Relaxed structures from a DFT study of gaseous MoCl2Br2; name: dibromodichloromolybdenum

They can include metastable forms and fragments. An ion may have rearranged or come apart. Learned potentials proposed many of the starting structures.

The neutral form of MoCl2Br2 (2 Br, 2 Cl and 1 Mo atoms, triplet), relaxed in ωB97X-D3(BJ):
5
pbc="F F F"
Mo -0.038 -0.041 -0.009
Cl 0.424 -2.057 -0.815
Cl -2.208 0.181 0.406
Br 0.638 1.604 -1.563
Br 1.185 0.313 1.98

The cation of MoCl2Br2 (2 Br, 2 Cl and 1 Mo atoms, charge +1, doublet), relaxed in ωB97X-D3(BJ):
5
pbc="F F F"
Mo -0.05 -0.053 -0.012
Cl 0.509 -1.986 -0.786
Cl -2.146 0.247 0.393
Br 0.595 1.525 -1.544
Br 1.092 0.267 1.949

The anion of MoCl2Br2 (2 Br, 2 Cl and 1 Mo atoms, charge -1, quartet), relaxed in ωB97X-D3(BJ):
5
pbc="F F F"
Mo 0.117 0.119 0.023
Cl 0.646 -1.992 -0.707
Cl -2.115 0.479 0.419
Br 0.382 1.404 -2.115
Br 0.971 -0.01 2.379
